Relaxed surfaces of Ni2SbTe2 (P63/mmc)

Miller indices refer to the conventional cell with roughly a = 3.9 Å, c = 15.8 Å. A slab's termination, or an adsorbate's site, needn't be the most stable one. Unless it was free, the lattice is the bulk crystal's, which may come from another functional.

A (0001) slab (4 Ni, 2 Sb and 4 Te atoms), relaxed in RPBE:
10
Lattice="3.8936 0 0 -1.9468 3.372 0 0 0 27.7505" pbc="T T F"
Te 0 2.248 5.749
Ni 0 0 7.03
Sb 1.947 1.124 8.375
Ni 0 0 9.72
Te 0 2.248 11.001
Te 1.947 1.124 16.749
Ni 0 0 18.031
Sb 0 2.248 19.376
Ni 0 0 20.72
Te 1.947 1.124 22.002

A (0001) slab with C added as an adsorbate (1 C, 12 Ni, 6 Sb and 12 Te atoms), relaxed in RPBE with the first 21 atoms held:
31
Lattice="0 6.7439 0 -5.8404 3.372 0 0 0 27.7505" pbc="T T F"
Te -3.894 2.248 4.499
Te 0 2.248 4.499
Te -1.947 5.62 4.499
Ni 0 0 5.78
Ni -1.947 3.372 5.78
Ni -3.894 6.744 5.78
Sb -1.947 1.124 7.125
Sb -3.894 4.496 7.125
Sb 0 4.496 7.125
Ni 0 0 8.47
Ni -1.947 3.372 8.47
Ni -3.894 6.744 8.47
Te -3.894 2.248 9.751
Te 0 2.248 9.751
Te -1.947 5.62 9.751
Te -1.947 1.124 15.499
Te -3.894 4.496 15.499
Te 0 4.496 15.499
Ni 0 0 16.781
Ni -1.947 3.372 16.781
Ni -3.894 6.744 16.781
Sb -3.854 2.225 18.092
Sb 0 2.294 18.092
Sb -1.986 5.597 18.092
Ni 0 0 19.372
Ni -1.947 3.372 19.516
Ni -3.894 6.744 19.516
Te -1.931 1.115 20.907
Te -3.909 4.487 20.907
Te 0 4.514 20.907
C 0 0 21.292

A (0001) slab with O added as an adsorbate (12 Ni, 1 O, 6 Sb and 12 Te atoms), relaxed in RPBE with the first 21 atoms held:
31
Lattice="0 6.7439 0 -5.8404 3.372 0 0 0 27.7505" pbc="T T F"
Te -3.894 2.248 4.499
Te 0 2.248 4.499
Te -1.947 5.62 4.499
Ni 0 0 5.78
Ni -1.947 3.372 5.78
Ni -3.894 6.744 5.78
Sb -1.947 1.124 7.125
Sb -3.894 4.496 7.125
Sb 0 4.496 7.125
Ni 0 0 8.47
Ni -1.947 3.372 8.47
Ni -3.894 6.744 8.47
Te -3.894 2.248 9.751
Te 0 2.248 9.751
Te -1.947 5.62 9.751
Te -1.947 1.124 15.499
Te -3.894 4.496 15.499
Te 0 4.496 15.499
Ni 0 0 16.781
Ni -1.947 3.372 16.781
Ni -3.894 6.744 16.781
Sb -3.887 2.244 18.055
Sb -5.821 5.593 18.146
Sb -1.914 5.617 18.146
Ni -1.941 3.331 19.433
Ni -3.855 6.759 19.433
Ni -5.694 3.287 19.521
Te -3.78 4.547 20.751
Te -5.828 7.744 20.751
Te -2.459 1.42 21.036
O -0.781 0.451 21.155

A (0001) slab with O added as an adsorbate (12 Ni, 1 O, 6 Sb and 12 Te atoms), relaxed in RPBE with the first 21 atoms held:
31
Lattice="0 6.7439 0 -5.8404 3.372 0 0 0 27.7505" pbc="T T F"
Te -3.894 2.248 4.499
Te 0 2.248 4.499
Te -1.947 5.62 4.499
Ni 0 0 5.78
Ni -1.947 3.372 5.78
Ni -3.894 6.744 5.78
Sb -1.947 1.124 7.125
Sb -3.894 4.496 7.125
Sb 0 4.496 7.125
Ni 0 0 8.47
Ni -1.947 3.372 8.47
Ni -3.894 6.744 8.47
Te -3.894 2.248 9.751
Te 0 2.248 9.751
Te -1.947 5.62 9.751
Te -1.947 1.124 15.499
Te -3.894 4.496 15.499
Te 0 4.496 15.499
Ni 0 0 16.781
Ni -1.947 3.372 16.781
Ni -3.894 6.744 16.781
Sb -3.905 2.255 17.968
Sb -5.829 5.649 18.225
Sb -1.966 5.596 18.225
Ni -5.761 3.326 19.438
Ni -2.076 3.272 19.464
Ni -3.871 6.906 19.464
Te -1.85 1.068 20.77
Te -3.866 4.204 21.003
Te -5.574 7.99 21.003
O -4.354 2.514 22.097

A (0001) slab with O added as an adsorbate (12 Ni, 1 O, 6 Sb and 12 Te atoms), relaxed in RPBE with the first 21 atoms held:
31
Lattice="0 6.7439 0 -5.8404 3.372 0 0 0 27.7505" pbc="T T F"
Te -3.894 2.248 4.499
Te 0 2.248 4.499
Te -1.947 5.62 4.499
Ni 0 0 5.78
Ni -1.947 3.372 5.78
Ni -3.894 6.744 5.78
Sb -1.947 1.124 7.125
Sb -3.894 4.496 7.125
Sb 0 4.496 7.125
Ni 0 0 8.47
Ni -1.947 3.372 8.47
Ni -3.894 6.744 8.47
Te -3.894 2.248 9.751
Te 0 2.248 9.751
Te -1.947 5.62 9.751
Te -1.947 1.124 15.499
Te -3.894 4.496 15.499
Te 0 4.496 15.499
Ni 0 0 16.781
Ni -1.947 3.372 16.781
Ni -3.894 6.744 16.781
Sb -0.012 2.255 18.085
Sb -1.935 5.627 18.085
Sb -3.894 8.978 18.085
Ni -1.929 3.362 19.475
Ni -0.018 6.734 19.475
Ni -3.894 6.764 19.475
Te -3.894 4.496 20.659
Te -1.947 1.124 20.752
Te 0 4.496 20.752
O -3.894 4.496 22.504

A (0001) slab (12 Ni, 6 Sb and 12 Te atoms), relaxed in RPBE with the first 21 atoms held:
30
Lattice="0 6.7439 0 -5.8404 3.372 0 0 0 27.7505" pbc="T T F"
Te -3.894 2.248 4.499
Te 0 2.248 4.499
Te -1.947 5.62 4.499
Ni 0 0 5.78
Ni -1.947 3.372 5.78
Ni -3.894 6.744 5.78
Sb -1.947 1.124 7.125
Sb -3.894 4.496 7.125
Sb 0 4.496 7.125
Ni 0 0 8.47
Ni -1.947 3.372 8.47
Ni -3.894 6.744 8.47
Te -3.894 2.248 9.751
Te 0 2.248 9.751
Te -1.947 5.62 9.751
Te -1.947 1.124 15.499
Te -3.894 4.496 15.499
Te 0 4.496 15.499
Ni 0 0 16.781
Ni -1.947 3.372 16.781
Ni -3.894 6.744 16.781
Sb -3.895 2.249 18.123
Sb -0.001 2.248 18.123
Sb -1.947 5.621 18.123
Ni -0.002 0.001 19.47
Ni -1.948 3.373 19.468
Ni -3.895 6.744 19.468
Te -1.95 1.126 20.743
Te -3.895 4.497 20.743
Te -0.001 4.497 20.743
